Relaxed structures from a DFT study of an adatom of Mo on free-standing monolayer MoS2 (2H) under 2% biaxial tension

They can include metastable forms and reference structures, such as a clean host or a free molecule. Learned potentials proposed many of the starting structures, and made any amorphous part.

A slab (Mo37S72, net moment 2 μB), relaxed in HSE06:
109
Lattice="19.28 0 0 -9.64 16.697 0 0 0 19" pbc="T T F"
S 0 2.129 7.665
S 3.251 1.824 7.848
S 16.029 1.824 7.848
S 6.437 1.874 7.811
S 9.64 1.875 7.799
S 12.843 1.874 7.811
S -1.637 4.684 7.818
S 1.637 4.684 7.818
S 4.835 4.654 7.833
S 8.04 4.668 7.827
S 11.24 4.668 7.827
S 14.445 4.654 7.833
S -3.226 7.434 7.833
S 0 7.426 7.824
S 3.226 7.434 7.833
S -1.609 10.192 7.823
S 1.609 10.192 7.823
S -3.209 12.966 7.828
S 0 12.966 7.802
S 3.209 12.966 7.828
S -1.592 15.758 7.787
S 1.592 15.758 7.787
S 6.445 7.447 7.858
S 12.835 7.447 7.858
S 9.64 7.457 7.87
S -4.828 10.2 7.858
S 4.828 10.2 7.858
S 8.064 10.244 7.924
S 11.216 10.244 7.924
S -6.43 12.973 7.932
S 6.43 12.972 7.932
S -7.911 15.671 7.915
S 7.911 15.671 7.915
S -4.791 15.753 7.861
S 4.791 15.753 7.861
S 9.64 13.06 8.067
Mo 0 0.149 8.978
Mo 6.483 0.005 9.333
Mo 9.64 0.002 9.315
Mo 12.798 0.005 9.333
Mo 1.649 2.818 9.321
Mo 8.042 2.798 9.338
Mo 11.238 2.798 9.338
Mo 17.632 2.818 9.321
Mo 0 5.577 9.348
Mo 0 11.12 9.345
Mo -1.59 13.905 9.333
Mo 1.59 13.905 9.333
Mo 4.84 2.793 9.357
Mo 14.441 2.793 9.357
Mo -3.227 5.587 9.359
Mo 3.227 5.587 9.359
Mo 6.437 5.577 9.366
Mo 9.64 5.58 9.37
Mo 12.844 5.577 9.366
Mo -4.816 8.346 9.38
Mo -1.606 8.346 9.357
Mo 1.606 8.346 9.357
Mo 4.816 8.346 9.38
Mo 8.036 8.36 9.413
Mo 11.244 8.36 9.413
Mo -6.399 11.106 9.427
Mo -3.195 11.119 9.367
Mo 3.195 11.119 9.367
Mo 6.399 11.106 9.427
Mo -4.762 13.889 9.398
Mo 4.762 13.889 9.398
Mo -6.334 16.683 9.441
Mo 6.334 16.683 9.441
Mo 9.64 11.153 9.501
Mo -7.921 13.888 9.573
Mo 7.921 13.888 9.573
S 0 1.795 10.745
S 3.236 1.887 10.89
S 6.457 1.863 10.868
S 9.64 1.855 10.855
S 12.824 1.863 10.868
S 16.044 1.887 10.89
S -1.617 4.649 10.868
S 1.617 4.649 10.868
S 4.832 4.646 10.888
S 8.039 4.636 10.887
S 11.242 4.636 10.887
S 14.449 4.646 10.888
S -3.205 7.422 10.898
S 0 7.417 10.885
S 3.205 7.422 10.898
S 6.419 7.414 10.914
S 9.64 7.41 10.928
S 12.861 7.414 10.914
S -4.773 10.176 10.922
S -1.589 10.194 10.887
S 1.589 10.194 10.887
S 4.773 10.176 10.922
S -3.149 12.97 10.899
S 0 12.98 10.866
S 3.149 12.97 10.899
S -4.663 15.774 10.901
S -1.569 15.767 10.856
S 1.569 15.767 10.856
S 4.663 15.774 10.901
S 8.01 10.186 10.975
S 11.27 10.186 10.975
S -6.287 12.894 10.987
S 6.287 12.894 10.987
S 9.64 13.016 11.072
Mo 9.64 16.106 11.132
S -7.433 15.537 11.335
S 7.434 15.537 11.335

A slab (Mo37S72, charge +2, net moment 4 μB), relaxed in HSE06:
109
Lattice="19.28 0 0 -9.64 16.697 0 0 0 19" pbc="T T F"
S 0.003 1.856 7.231
S 3.218 1.856 7.207
S 6.426 1.859 7.181
S 9.638 1.858 7.168
S 12.851 1.858 7.179
S 16.058 1.856 7.198
S -1.611 4.632 7.185
S 1.615 4.628 7.19
S 4.823 4.634 7.179
S 8.033 4.637 7.166
S 11.243 4.637 7.164
S 14.455 4.636 7.173
S -3.215 7.42 7.163
S 0.002 7.415 7.169
S 3.217 7.418 7.168
S 6.428 7.417 7.166
S 9.638 7.417 7.163
S 12.851 7.418 7.161
S -4.822 10.203 7.163
S -1.606 10.205 7.162
S 1.611 10.205 7.165
S 4.824 10.203 7.17
S 8.035 10.198 7.176
S 11.244 10.198 7.172
S -6.435 12.986 7.187
S -3.22 12.994 7.171
S 0.002 12.992 7.166
S 3.226 12.995 7.178
S 6.442 12.986 7.198
S 9.638 12.977 7.194
S -8.031 15.773 7.235
S -4.828 15.783 7.195
S -1.609 15.775 7.171
S 1.608 15.775 7.173
S 4.829 15.784 7.201
S 8.034 15.771 7.242
Mo 0.006 0.005 8.749
Mo 6.434 0.004 8.712
Mo 9.639 0.004 8.7
Mo 12.844 0.005 8.713
Mo 1.626 2.795 8.746
Mo 4.831 2.79 8.723
Mo 8.037 2.786 8.702
Mo 11.241 2.787 8.7
Mo 14.447 2.793 8.718
Mo 17.649 2.796 8.735
Mo 0.001 5.567 8.709
Mo 3.221 5.572 8.708
Mo 6.431 5.567 8.7
Mo 9.639 5.565 8.694
Mo 12.847 5.568 8.695
Mo 16.059 5.573 8.702
Mo -1.607 8.349 8.692
Mo 1.609 8.349 8.695
Mo 4.823 8.346 8.697
Mo 8.034 8.34 8.698
Mo 11.246 8.341 8.694
Mo 14.458 8.347 8.691
Mo -3.214 11.131 8.693
Mo 0.001 11.133 8.691
Mo 3.217 11.131 8.698
Mo 6.426 11.119 8.71
Mo 9.642 11.113 8.715
Mo 12.855 11.12 8.702
Mo -4.821 13.915 8.713
Mo -1.606 13.917 8.697
Mo 1.608 13.918 8.7
Mo 4.826 13.917 8.721
Mo 8.051 13.879 8.749
Mo 11.241 13.885 8.736
Mo 3.23 0.013 8.752
Mo 16.048 0.03 8.754
S 6.446 1.861 10.242
S 9.639 1.859 10.23
S 12.832 1.865 10.24
S 8.039 4.642 10.229
S 11.242 4.643 10.226
S -1.622 4.67 10.241
S 1.619 4.671 10.247
S 4.833 4.654 10.24
S 14.445 4.658 10.234
S -3.217 7.431 10.224
S -0.001 7.431 10.226
S 3.217 7.431 10.229
S 6.429 7.419 10.228
S 9.641 7.414 10.225
S 12.852 7.42 10.223
S -4.814 10.195 10.224
S -1.605 10.205 10.22
S 1.605 10.205 10.223
S 4.814 10.193 10.231
S 8.031 10.179 10.237
S 11.255 10.18 10.233
S -6.41 12.956 10.242
S -3.206 12.981 10.229
S 0 12.985 10.224
S 3.207 12.982 10.234
S 6.413 12.955 10.249
S -1.597 15.768 10.232
S 1.595 15.769 10.233
S -0.012 1.921 10.286
S 3.244 1.877 10.267
S 16.035 1.891 10.265
S 9.652 12.937 10.264
S -7.989 15.722 10.292
S -4.787 15.765 10.251
S 4.787 15.771 10.252
S 8.019 15.754 10.265
Mo 9.573 16.638 11.839

A slab (Mo37S72, charge -1, net moment 3 μB), relaxed in r2SCAN+rVV10:
109
Lattice="19.4144 0 0 -9.7072 16.8134 0 0 0 19" pbc="T T F"
S 6.475 1.871 7.347
S 9.71 1.871 7.342
S 8.092 4.678 7.35
S 0 13.067 7.344
S -1.612 15.872 7.337
S 1.615 15.872 7.341
S -0.003 1.851 7.447
S 3.248 1.877 7.359
S 12.945 1.871 7.355
S 16.173 1.87 7.382
S -1.619 4.663 7.378
S 1.616 4.665 7.371
S 4.854 4.676 7.356
S 11.327 4.678 7.354
S 14.563 4.673 7.367
S -3.235 7.472 7.362
S -0.002 7.464 7.364
S 3.234 7.475 7.356
S 6.474 7.481 7.359
S 9.709 7.483 7.364
S 12.942 7.479 7.364
S -4.854 10.274 7.364
S -1.618 10.268 7.354
S 1.616 10.269 7.353
S 4.853 10.276 7.361
S 8.094 10.287 7.381
S 11.32 10.286 7.383
S -6.481 13.078 7.385
S -3.238 13.07 7.354
S 3.237 13.071 7.355
S 6.481 13.082 7.389
S 9.705 13.087 7.421
S -4.845 15.871 7.353
S 4.849 15.873 7.364
S -8.104 15.88 7.454
S 8.113 15.889 7.476
Mo 3.288 0.031 8.896
Mo 16.123 0.019 8.922
Mo 1.666 2.803 8.908
Mo 4.866 2.808 8.894
Mo 8.095 2.805 8.879
Mo 11.321 2.804 8.884
Mo 14.55 2.806 8.907
Mo 17.755 2.811 8.926
Mo -3.236 5.614 8.904
Mo 0 5.605 8.909
Mo 3.238 5.614 8.894
Mo 6.475 5.609 8.889
Mo 9.708 5.608 8.89
Mo 12.941 5.609 8.896
Mo -4.85 8.407 8.899
Mo -1.617 8.408 8.896
Mo 1.617 8.407 8.893
Mo 4.85 8.407 8.894
Mo 8.089 8.408 8.903
Mo 11.327 8.408 8.905
Mo -6.459 11.203 8.912
Mo -3.229 11.205 8.893
Mo -0.001 11.205 8.887
Mo 3.228 11.204 8.892
Mo 6.458 11.202 8.91
Mo 9.706 11.208 8.935
Mo -4.84 14.005 8.902
Mo -1.613 14.006 8.88
Mo 1.611 14.005 8.881
Mo 4.837 14.005 8.908
Mo -3.217 16.809 8.878
Mo 0 16.81 8.874
Mo 3.216 16.808 8.886
Mo 0.017 0.007 8.983
Mo 8.078 13.978 8.962
Mo 11.334 13.977 8.954
S 6.489 1.866 10.416
S 9.706 1.865 10.413
S 12.924 1.865 10.425
S -1.627 4.687 10.448
S 1.632 4.678 10.436
S 4.861 4.679 10.425
S 8.091 4.669 10.421
S 11.322 4.669 10.424
S 14.553 4.679 10.436
S -3.233 7.48 10.437
S 0.002 7.478 10.434
S 3.234 7.477 10.431
S 6.468 7.471 10.43
S 9.707 7.469 10.434
S 12.946 7.472 10.435
S -4.838 10.269 10.438
S -1.613 10.275 10.43
S 1.612 10.274 10.428
S 4.837 10.266 10.435
S 8.077 10.264 10.45
S -3.218 13.073 10.427
S -0.002 13.074 10.419
S 3.215 13.07 10.429
S -4.812 15.883 10.426
S -1.607 15.875 10.414
S 1.602 15.874 10.416
S 4.799 15.875 10.44
S 3.274 1.879 10.451
S 16.145 1.878 10.463
S 11.336 10.265 10.451
S 6.431 13.047 10.46
S -6.434 13.054 10.457
S 9.708 13.057 10.492
S 0.003 1.928 10.58
S -7.911 15.826 10.618
S 7.864 15.799 10.658
Mo 9.685 16.718 11.663

A slab (Mo37S72, charge -1, net moment 1 μB), relaxed in r2SCAN+rVV10:
109
Lattice="19.4144 0 0 -9.7072 16.8134 0 0 0 19" pbc="T T F"
S 0.001 2.141 7.656
S 6.493 1.903 7.84
S 9.708 1.907 7.83
S 12.922 1.903 7.84
S 0 13.036 7.826
S -1.589 15.866 7.806
S 1.59 15.866 7.806
S 3.287 1.85 7.869
S 16.128 1.849 7.869
S -1.645 4.695 7.867
S 1.646 4.695 7.867
S 4.873 4.701 7.878
S 8.1 4.727 7.875
S 11.315 4.727 7.875
S 14.543 4.701 7.878
S -3.244 7.471 7.886
S 0 7.454 7.873
S 3.245 7.471 7.886
S 6.497 7.52 7.918
S 9.708 7.544 7.936
S 12.918 7.52 7.918
S -1.614 10.238 7.863
S 1.614 10.238 7.863
S -4.85 10.259 7.909
S 4.851 10.26 7.909
S -6.418 13.047 7.944
S -3.202 13.036 7.853
S 3.203 13.036 7.853
S 6.418 13.047 7.944
S -7.899 15.778 7.922
S 7.9 15.778 7.923
S -4.779 15.855 7.872
S 4.779 15.854 7.872
S 8.127 10.355 7.994
S 11.288 10.355 7.994
S 9.707 13.215 8.145
Mo 0.001 0.085 8.917
Mo 9.708 0.008 9.345
Mo 6.551 0.009 9.358
Mo 12.864 0.009 9.358
Mo 1.647 2.798 9.357
Mo 4.881 2.82 9.395
Mo 8.103 2.832 9.38
Mo 11.312 2.832 9.38
Mo 14.535 2.82 9.395
Mo 17.768 2.798 9.357
Mo 0 5.591 9.403
Mo 3.245 5.61 9.417
Mo 6.484 5.631 9.425
Mo 9.708 5.642 9.431
Mo 12.932 5.631 9.425
Mo 16.171 5.61 9.417
Mo -4.84 8.4 9.442
Mo -1.611 8.386 9.415
Mo 1.612 8.386 9.415
Mo 4.84 8.4 9.442
Mo -3.198 11.184 9.414
Mo 0 11.183 9.389
Mo 3.199 11.184 9.414
Mo -4.753 13.973 9.43
Mo -1.585 13.995 9.364
Mo 1.586 13.995 9.364
Mo 4.754 13.973 9.43
Mo 8.092 8.45 9.486
Mo 11.323 8.45 9.486
Mo -6.416 11.198 9.487
Mo 6.417 11.198 9.487
Mo -6.324 16.809 9.454
Mo 6.325 16.809 9.454
Mo 9.708 11.294 9.568
Mo -7.845 13.998 9.632
Mo 7.845 13.998 9.632
S 0 1.631 10.739
S 3.266 1.889 10.929
S 6.508 1.878 10.91
S 9.708 1.873 10.9
S 12.907 1.878 10.91
S 16.149 1.889 10.929
S -1.618 4.632 10.924
S 1.619 4.632 10.924
S 4.868 4.674 10.948
S 8.097 4.678 10.948
S 11.319 4.678 10.948
S 14.547 4.674 10.948
S -1.591 10.252 10.947
S 1.592 10.252 10.947
S -3.139 13.055 10.944
S 0 13.063 10.911
S 3.14 13.055 10.944
S -4.66 15.884 10.931
S -1.568 15.878 10.892
S 1.569 15.878 10.892
S 4.661 15.884 10.93
Mo 9.707 15.85 10.922
S 0 7.444 10.95
S -3.218 7.457 10.966
S 3.219 7.457 10.966
S 6.463 7.479 10.986
S 9.708 7.489 11.003
S 12.952 7.479 10.986
S -4.786 10.245 10.986
S 4.787 10.245 10.986
S 8.066 10.309 11.046
S 11.349 10.309 11.046
S -6.256 12.988 11.063
S 6.256 12.988 11.063
S 9.708 13.297 11.122
S -7.44 15.692 11.343
S 7.441 15.692 11.344

A slab (Mo37S72, charge -1, net moment 1 μB), relaxed in r2SCAN+rVV10:
109
Lattice="19.4144 0 0 -9.7072 16.8134 0 0 0 19" pbc="T T F"
S 3.214 1.856 7.517
S 6.461 1.863 7.482
S 9.707 1.866 7.483
S 12.944 1.867 7.514
S -0.039 1.969 7.523
S -1.641 4.693 7.512
S 1.612 4.717 7.479
S 4.844 4.663 7.483
S 8.084 4.667 7.482
S 11.321 4.669 7.493
S 14.554 4.667 7.513
S -3.24 7.48 7.491
S -0.004 7.489 7.483
S 3.237 7.493 7.475
S 6.47 7.473 7.485
S 9.704 7.471 7.493
S 12.938 7.47 7.495
S -4.848 10.265 7.491
S -1.611 10.277 7.48
S 1.625 10.286 7.48
S 4.859 10.288 7.491
S 8.09 10.277 7.516
S 11.319 10.271 7.514
S -6.461 13.044 7.511
S -3.222 13.062 7.481
S 0.015 13.075 7.479
S 3.257 13.088 7.508
S -8.018 15.793 7.52
S -4.813 15.848 7.476
S -1.598 15.868 7.473
S 1.631 15.876 7.489
S 16.165 1.855 7.573
S 6.501 13.104 7.563
S 9.689 13.074 7.575
S 4.889 15.89 7.561
S 8.224 15.959 7.812
Mo 0.335 0.19 9.046
Mo 4.847 2.797 9.025
Mo 8.082 2.796 9.014
Mo 11.312 2.803 9.03
Mo 1.601 2.882 9.031
Mo -3.249 5.634 9.043
Mo -0.004 5.64 9.032
Mo 3.235 5.634 9.013
Mo 6.463 5.601 9.015
Mo 9.699 5.6 9.023
Mo 12.932 5.608 9.034
Mo -4.853 8.406 9.028
Mo -1.617 8.42 9.022
Mo 1.619 8.423 9.016
Mo 4.852 8.413 9.018
Mo 8.085 8.395 9.032
Mo 11.323 8.396 9.035
Mo -6.451 11.182 9.043
Mo -3.222 11.201 9.021
Mo 0.006 11.211 9.016
Mo 3.235 11.209 9.028
Mo -4.822 13.988 9.03
Mo -1.602 14.002 9.014
Mo 1.618 14.009 9.027
Mo -6.406 16.757 9.028
Mo -3.208 16.796 9.01
Mo 0.005 16.807 9.016
Mo 14.537 2.816 9.07
Mo 17.731 2.873 9.089
Mo 6.459 11.194 9.053
Mo 9.708 11.183 9.072
Mo 11.359 13.919 9.088
Mo 4.847 14.008 9.078
Mo 3.215 16.809 9.051
Mo 16.121 0.033 9.156
Mo 8.09 13.95 9.157
S 6.469 1.858 10.547
S 4.845 4.671 10.548
S 3.233 1.864 10.556
S 9.692 1.862 10.554
S 12.906 1.873 10.584
S 16.131 1.915 10.64
S 1.631 4.732 10.564
S 8.077 4.662 10.55
S 11.309 4.671 10.564
S 14.541 4.698 10.583
S -1.637 4.751 10.595
S -3.235 7.498 10.569
S 0.003 7.502 10.56
S 3.236 7.491 10.553
S 6.46 7.461 10.555
S 9.7 7.458 10.565
S 12.942 7.471 10.568
S 8.076 10.241 10.586
S 11.34 10.244 10.584
S -4.83 10.261 10.569
S -1.606 10.28 10.558
S 1.616 10.279 10.558
S 4.836 10.259 10.57
S -6.407 13.019 10.594
S 6.426 13.007 10.628
S 9.726 13.016 10.641
S -3.207 13.063 10.559
S 0.003 13.072 10.557
S 3.214 13.064 10.579
S -4.791 15.858 10.562
S -1.601 15.869 10.551
S 1.594 15.871 10.569
S 4.768 15.876 10.627
S -0.031 2.092 10.72
S -7.901 15.74 10.716
S 7.737 15.682 10.966
Mo 9.617 16.754 11.527

A slab (Mo37S72, charge -1, net moment 5 μB), relaxed in r2SCAN+rVV10:
109
Lattice="19.4144 0 0 -9.7072 16.8134 0 0 0 19" pbc="T T F"
S 8.097 4.665 7.347
S 3.233 7.479 7.349
S 6.474 7.471 7.341
S 9.715 7.468 7.347
S 4.846 10.273 7.348
S 8.093 10.272 7.349
S 3.245 1.859 7.385
S 6.477 1.86 7.36
S 9.712 1.859 7.363
S 12.952 1.863 7.395
S -1.615 4.639 7.436
S 1.616 4.684 7.375
S 4.858 4.668 7.351
S 11.333 4.665 7.363
S 14.57 4.664 7.395
S -3.233 7.463 7.382
S -0.006 7.467 7.375
S 12.953 7.472 7.362
S -4.851 10.277 7.368
S -1.621 10.276 7.369
S 1.611 10.279 7.358
S 11.335 10.273 7.358
S -6.48 13.089 7.384
S -3.242 13.081 7.373
S -0.002 13.079 7.369
S 3.238 13.085 7.375
S 6.457 13.07 7.374
S 9.721 13.072 7.382
S -4.869 15.881 7.385
S -1.619 15.876 7.369
S 1.628 15.881 7.383
S 4.883 15.893 7.437
S -0.004 1.862 7.493
S 16.2 1.855 7.504
S -8.132 15.903 7.451
S 8.092 15.884 7.491
Mo 3.247 0.005 8.94
Mo 1.674 2.842 8.919
Mo 4.873 2.806 8.896
Mo 8.094 2.801 8.889
Mo 11.315 2.802 8.906
Mo 14.524 2.824 8.946
Mo -3.238 5.615 8.939
Mo 0.01 5.621 8.931
Mo 3.249 5.62 8.89
Mo 6.479 5.605 8.878
Mo 9.708 5.604 8.884
Mo 12.938 5.613 8.905
Mo -4.853 8.411 8.903
Mo -1.616 8.413 8.908
Mo 1.619 8.413 8.893
Mo 4.856 8.405 8.878
Mo 8.092 8.4 8.877
Mo 11.328 8.403 8.888
Mo -6.469 11.208 8.904
Mo -3.236 11.211 8.904
Mo -0.002 11.21 8.899
Mo 3.231 11.204 8.893
Mo 6.464 11.189 8.889
Mo 9.714 11.189 8.895
Mo 8.083 13.94 8.916
Mo -4.853 14.01 8.916
Mo -1.62 14.01 8.904
Mo 1.613 14.007 8.909
Mo 4.844 13.994 8.931
Mo 11.327 13.998 8.939
Mo -3.233 16.811 8.905
Mo -0.004 16.81 8.905
Mo 3.225 16.81 8.94
Mo 19.403 0.004 9.022
Mo -1.599 2.832 9.027
Mo 6.459 16.782 9.027
S 6.486 1.873 10.43
S 9.696 1.868 10.434
S 1.658 4.717 10.448
S 4.872 4.682 10.42
S 8.091 4.674 10.417
S 11.311 4.678 10.431
S 0.01 7.497 10.445
S 3.248 7.485 10.42
S 6.475 7.471 10.41
S 9.705 7.469 10.416
S 12.937 7.483 10.433
S -4.853 10.276 10.438
S -1.616 10.282 10.438
S 1.617 10.275 10.429
S 4.849 10.258 10.42
S 8.088 10.253 10.418
S 11.328 10.259 10.429
S 6.452 13.017 10.447
S -3.233 13.075 10.442
S -0.005 13.072 10.438
S 3.22 13.056 10.445
S -1.618 15.878 10.439
S 3.287 1.889 10.452
S 12.899 1.875 10.463
S -1.612 4.732 10.499
S 14.534 4.705 10.463
S -3.239 7.497 10.45
S 9.714 13.02 10.45
S -6.459 13.064 10.454
S 4.805 15.843 10.499
S -8.067 15.865 10.5
S -4.837 15.874 10.455
S 1.596 15.869 10.451
S 16.078 1.929 10.6
S 0.139 2.005 10.606
S 8.043 15.685 10.607
Mo 17.877 0.882 11.659

A slab (Mo37S72, charge -1, net moment 1 μB), relaxed in HSE06:
109
Lattice="19.28 0 0 -9.64 16.697 0 0 0 19" pbc="T T F"
S 0 2.129 7.666
S 6.448 1.888 7.846
S 9.64 1.891 7.836
S 12.832 1.888 7.846
S 0 12.942 7.832
S -1.578 15.753 7.812
S 1.578 15.753 7.812
S 3.266 1.834 7.878
S 16.015 1.835 7.878
S -1.634 4.659 7.876
S 1.634 4.659 7.876
S 4.839 4.668 7.885
S 8.044 4.693 7.882
S 11.236 4.693 7.882
S 14.441 4.668 7.885
S -3.221 7.416 7.894
S 0 7.398 7.882
S 3.222 7.416 7.894
S 6.452 7.467 7.926
S 9.64 7.491 7.943
S 12.828 7.467 7.926
S -4.817 10.185 7.917
S -1.602 10.163 7.871
S 1.603 10.163 7.87
S 4.817 10.185 7.917
S -3.18 12.942 7.86
S 3.18 12.942 7.86
S -7.84 15.66 7.929
S -4.747 15.742 7.88
S 4.748 15.743 7.88
S 7.84 15.66 7.929
S 8.072 10.283 8.004
S 11.208 10.283 8.005
S -6.372 12.952 7.953
S 6.372 12.952 7.952
S 9.64 13.129 8.159
Mo 0 0.082 8.925
Mo 9.64 0.005 9.342
Mo 6.506 0.006 9.356
Mo 12.774 0.006 9.356
Mo 1.64 2.776 9.359
Mo 4.848 2.8 9.394
Mo 8.047 2.811 9.378
Mo 11.233 2.811 9.378
Mo 14.433 2.8 9.394
Mo 17.641 2.776 9.359
Mo 0 5.548 9.405
Mo 3.223 5.569 9.417
Mo 6.439 5.59 9.424
Mo 9.64 5.601 9.43
Mo 12.841 5.59 9.425
Mo 16.058 5.569 9.417
Mo -4.806 8.339 9.442
Mo -1.6 8.325 9.415
Mo 1.601 8.325 9.415
Mo 4.806 8.339 9.442
Mo -3.175 11.104 9.413
Mo 0 11.102 9.388
Mo 3.176 11.104 9.413
Mo -4.718 13.874 9.429
Mo -1.574 13.895 9.362
Mo 1.574 13.895 9.362
Mo 4.718 13.874 9.429
Mo 8.037 8.389 9.486
Mo 11.244 8.389 9.486
Mo -6.37 11.115 9.488
Mo 6.37 11.115 9.488
Mo -6.279 16.691 9.453
Mo 6.28 16.692 9.453
Mo 9.64 11.214 9.572
Mo -7.786 13.894 9.632
Mo 7.787 13.894 9.631
S 0 1.621 10.735
S 3.248 1.875 10.921
S 6.465 1.861 10.9
S 9.64 1.857 10.89
S 12.816 1.861 10.9
S 16.033 1.875 10.921
S -1.609 4.598 10.917
S 1.61 4.598 10.917
S 4.835 4.64 10.939
S 8.041 4.642 10.938
S 11.24 4.642 10.938
S 14.445 4.64 10.94
S 0 7.39 10.943
S -1.579 10.178 10.938
S 1.58 10.178 10.938
S -3.115 12.962 10.935
S 0 12.97 10.902
S 3.116 12.962 10.935
Mo 9.641 15.736 10.909
S -4.628 15.773 10.921
S -1.557 15.765 10.882
S 1.558 15.765 10.882
S 4.628 15.773 10.921
S -3.196 7.402 10.958
S 3.197 7.402 10.958
S 6.418 7.424 10.977
S 9.64 7.433 10.995
S 12.863 7.424 10.977
S -4.751 10.17 10.978
S 4.751 10.171 10.978
S 8.007 10.232 11.04
S 11.273 10.232 11.04
S -6.204 12.894 11.058
S 6.205 12.894 11.057
S 9.64 13.194 11.111
S -7.381 15.576 11.334
S 7.382 15.575 11.334

A slab (Mo37S72, charge -1, net moment 3 μB), relaxed in HSE06:
109
Lattice="19.28 0 0 -9.64 16.697 0 0 0 19" pbc="T T F"
S 3.227 1.862 7.32
S 6.438 1.86 7.308
S 9.653 1.859 7.313
S 12.868 1.859 7.339
S -1.614 4.63 7.346
S 4.831 4.644 7.307
S 8.047 4.645 7.311
S 11.257 4.642 7.326
S 14.465 4.627 7.348
S 1.611 4.65 7.316
S -3.217 7.417 7.33
S -0.004 7.417 7.317
S 3.218 7.428 7.305
S 6.437 7.428 7.312
S 9.649 7.426 7.325
S 12.857 7.422 7.333
S -4.824 10.2 7.33
S -1.609 10.201 7.315
S 1.605 10.204 7.308
S 4.823 10.206 7.314
S 8.045 10.213 7.339
S 11.241 10.212 7.348
S -6.436 12.982 7.346
S -3.217 12.983 7.317
S 0.001 12.983 7.308
S 3.22 12.989 7.322
S -4.805 15.765 7.316
S -1.597 15.768 7.305
S 1.611 15.769 7.315
S 16.068 1.834 7.391
S -0.006 1.874 7.375
S 6.439 13 7.367
S 9.624 12.997 7.392
S -8.017 15.752 7.374
S 4.837 15.772 7.367
S 8.068 15.788 7.489
Mo 6.445 0.001 8.834
Mo 9.642 0 8.834
Mo 4.838 2.792 8.836
Mo 8.043 2.787 8.834
Mo 3.224 5.578 8.834
Mo 6.436 5.57 8.834
Mo 9.646 5.568 8.845
Mo 4.822 8.348 8.834
Mo -1.605 8.351 8.846
Mo 1.608 8.351 8.834
Mo -3.209 11.129 8.846
Mo 0 11.13 8.835
Mo 3.208 11.127 8.839
Mo -1.603 13.912 8.834
Mo 1.601 13.91 8.839
Mo 0.084 0.046 8.897
Mo 3.261 0.011 8.854
Mo 1.641 2.815 8.854
Mo 11.249 2.785 8.851
Mo 14.454 2.782 8.888
Mo 17.655 2.803 8.898
Mo -3.212 5.574 8.867
Mo 0.005 5.573 8.852
Mo 12.855 5.568 8.86
Mo -4.817 8.349 8.857
Mo 8.037 8.348 8.85
Mo 11.251 8.347 8.86
Mo -6.417 11.126 8.867
Mo 6.417 11.116 8.86
Mo 9.638 11.125 8.889
Mo -4.809 13.913 8.852
Mo 4.802 13.903 8.877
Mo 8.013 13.88 8.95
Mo 11.257 13.886 8.899
Mo 3.196 16.695 8.86
Mo 6.386 16.695 8.949
S 0.039 1.94 10.429
S 3.25 1.874 10.369
S 6.443 1.86 10.358
S 9.638 1.853 10.364
S 12.833 1.854 10.392
S 16.05 1.879 10.436
S 4.833 4.647 10.358
S 8.038 4.639 10.362
S 11.243 4.64 10.377
S -1.601 4.674 10.398
S 1.63 4.671 10.372
S 14.455 4.651 10.396
S -3.209 7.434 10.383
S 0.008 7.43 10.369
S 3.219 7.428 10.359
S 6.424 7.419 10.363
S 9.64 7.415 10.377
S 12.858 7.422 10.384
S -4.805 10.199 10.383
S -1.599 10.206 10.368
S 1.602 10.201 10.361
S 4.804 10.186 10.369
S 8.023 10.185 10.391
S 11.256 10.192 10.396
S 6.374 12.925 10.414
S -6.391 12.971 10.398
S -3.2 12.986 10.369
S -0.004 12.981 10.362
S 3.188 12.97 10.378
S 9.653 12.959 10.436
S -7.937 15.758 10.43
S -4.778 15.771 10.372
S -1.596 15.768 10.36
S 1.584 15.762 10.37
S 4.741 15.753 10.414
S 7.686 15.569 10.716
Mo 9.472 16.596 11.695
